Relaxed surfaces of ScB2 (P6/mmm)

Miller indices refer to the conventional cell with roughly a = 3.1 Å, c = 3.5 Å. A slab's termination, or an adsorbate's site, needn't be the most stable one. Unless it was free, the lattice is the bulk crystal's, which may come from another functional.

A (10-11) slab (8 B and 4 Sc atoms), relaxed in RPBE:
12
Lattice="3.1618 0 0 1.5809 4.4853 0 0 0 22.1292" pbc="T T F"
B 1.581 0.902 7.676
Sc 3.162 2.814 7.753
B 3.162 0.326 8.157
B 1.581 3.619 9.6
Sc 1.581 1.14 10.036
B 3.162 3.1 10.323
B 3.162 1.997 11.807
Sc 1.581 3.958 12.093
B 1.581 1.478 12.529
B 1.581 0.287 13.972
Sc 3.162 2.284 14.376
B 1.581 4.196 14.453

A (10-11) slab with H added as an adsorbate (24 B, 1 H and 12 Sc atoms), relaxed in RPBE with the first 18 atoms held:
37
Lattice="4.7427 4.4853 0 -4.7427 4.4853 0 0 0 22.1292" pbc="T T F"
B -3.162 5.387 6.426
B 0 5.387 6.426
B 3.162 5.387 6.426
Sc 0 2.814 6.503
Sc -1.581 7.299 6.503
Sc 1.581 7.299 6.503
B 0 0.326 6.907
B -1.581 4.811 6.907
B 1.581 4.811 6.907
B -1.581 3.619 8.35
B 1.581 3.619 8.35
B 0 8.104 8.35
Sc -3.162 5.625 8.786
Sc 0 5.625 8.786
Sc 3.162 5.625 8.786
B -3.162 3.1 9.073
B 0 3.1 9.073
B 3.162 3.1 9.073
B 0.004 2.001 10.555
B -1.581 6.487 10.556
B 1.577 6.486 10.555
Sc 1.587 3.957 10.83
Sc -0.006 8.442 10.83
Sc -1.581 3.953 10.858
B -3.154 5.946 11.276
B -0.008 5.946 11.276
B 3.162 5.977 11.294
B -3.17 4.781 12.703
B 0.008 4.781 12.703
B 3.162 4.778 12.719
Sc 0.013 2.277 13.095
Sc -1.581 6.813 13.13
Sc 1.568 6.763 13.095
B 1.576 4.202 13.205
B 0.005 8.687 13.205
B -1.581 4.217 13.25
H -1.581 3.389 14.23

A (10-11) slab with OH added as an adsorbate (24 B, 1 H, 1 O and 12 Sc atoms), relaxed in RPBE with the first 18 atoms held:
38
Lattice="4.7427 4.4853 0 -4.7427 4.4853 0 0 0 22.1292" pbc="T T F"
B -3.162 5.387 6.426
B 0 5.387 6.426
B 3.162 5.387 6.426
Sc 0 2.814 6.503
Sc -1.581 7.299 6.503
Sc 1.581 7.299 6.503
B 0 0.326 6.907
B -1.581 4.811 6.907
B 1.581 4.811 6.907
B -1.581 3.619 8.35
B 1.581 3.619 8.35
B 0 8.104 8.35
Sc -3.162 5.625 8.786
Sc 0 5.625 8.786
Sc 3.162 5.625 8.786
B -3.162 3.1 9.073
B 0 3.1 9.073
B 3.162 3.1 9.073
B -0.005 1.998 10.55
B -1.576 6.484 10.55
B 1.581 6.484 10.551
Sc -1.583 3.955 10.83
Sc 0.002 8.439 10.83
Sc 1.581 3.947 10.865
B 0.01 5.943 11.271
B 3.152 5.943 11.27
B -3.162 5.976 11.298
B -3.162 4.761 12.702
B -0.01 4.795 12.706
B 3.172 4.796 12.707
Sc -0.011 2.254 13.104
Sc -1.571 6.739 13.106
Sc 1.581 6.826 13.12
B -1.571 4.193 13.209
B -0.01 8.679 13.21
B 1.581 4.271 13.281
O 1.577 3.203 14.429
H 1.565 3.564 15.328

A (20-23) slab (48 B and 24 Sc atoms), relaxed in r2SCAN:
72
Lattice="3.1422 0 0 0 21.5766 0 0 0 25.5739" pbc="T T F"
Sc 0 0.185 7.513
B 0 2.571 7.843
B 1.571 13.155 7.868
B 1.571 1.909 8.196
B 0 12.662 8.22
Sc 1.571 4.399 8.29
Sc 0 15.123 8.321
B 1.571 6.89 8.715
B 0 17.601 8.688
B 1.571 16.961 9.046
B 0 6.233 9.075
Sc 0 8.737 9.119
Sc 1.571 19.446 9.156
B 1.571 0.41 9.349
B 0 11.213 9.416
B 1.571 10.557 9.944
B 0 21.321 9.937
Sc 0 2.291 10.169
Sc 1.571 13.06 10.181
B 0 4.796 10.256
B 1.571 15.56 10.252
B 1.571 4.14 10.849
B 0 14.912 10.858
Sc 1.571 6.675 11.046
Sc 0 17.44 11.038
B 1.571 9.18 11.132
B 0 19.968 11.127
B 0 8.514 11.729
B 1.571 19.3 11.729
Sc 1.571 0.243 11.894
Sc 0 11.02 11.894
B 1.571 2.762 12.049
B 0 13.549 12.057
B 0 2.084 12.644
B 1.571 12.873 12.658
Sc 0 4.611 12.774
Sc 1.571 15.399 12.8
B 0 7.136 12.916
B 1.571 17.926 12.93
B 1.571 6.46 13.516
B 0 17.247 13.525
Sc 1.571 8.989 13.68
Sc 0 19.767 13.68
B 0 0.71 13.845
B 1.571 11.496 13.845
B 1.571 0.041 14.446
B 0 10.829 14.442
Sc 1.571 2.57 14.536
Sc 0 13.334 14.528
B 1.571 5.097 14.716
B 0 15.869 14.725
B 0 4.45 15.322
B 1.571 15.214 15.318
Sc 0 6.949 15.393
Sc 1.571 17.719 15.405
B 0 9.452 15.63
B 1.571 20.265 15.637
B 1.571 8.796 16.158
B 0 19.599 16.225
Sc 0 0.564 16.418
B 0 3.049 16.528
Sc 1.571 11.273 16.454
B 1.571 13.776 16.499
B 1.571 2.408 16.886
B 0 13.119 16.859
Sc 1.571 4.887 17.253
Sc 0 15.611 17.284
B 1.571 7.347 17.354
B 0 18.101 17.378
B 0 6.855 17.706
B 1.571 17.438 17.731
Sc 1.571 19.825 18.061

A (11-21) slab (20 B and 10 Sc atoms), relaxed in r2SCAN with the first 12 atoms held:
30
Lattice="4.7232 0 0 1.5875 4.4484 0 0 0 28.5337" pbc="T T F"
B 3.949 0.564 11.755
B 1.859 3.53 11.755
Sc 4.22 2.975 12.473
B 2.904 0.937 13.191
B 1.859 2.42 13.191
Sc 0.542 0.382 13.908
B 5.537 2.793 14.626
B 4.491 4.276 14.626
Sc 3.175 2.238 15.343
B 1.859 0.2 16.061
B 0.813 1.683 16.061
Sc 5.808 4.094 16.778
B 4.789 2.439 7.73
B 3.907 3.69 7.73
Sc 2.538 1.789 8.042
B 5.011 1.298 8.9
B 2.906 4.283 8.9
Sc 5.306 3.74 9.64
B 3.926 1.677 10.327
B 2.899 3.134 10.327
Sc 1.581 1.114 11.014
B 4.492 2.068 17.49
B 3.457 3.535 17.49
Sc 2.115 1.491 18.191
B 4.494 0.947 18.939
B 2.403 3.914 18.939
Sc 4.763 3.358 19.698
B 3.377 1.345 20.267
B 2.402 2.728 20.267
Sc 1.025 0.722 21.044
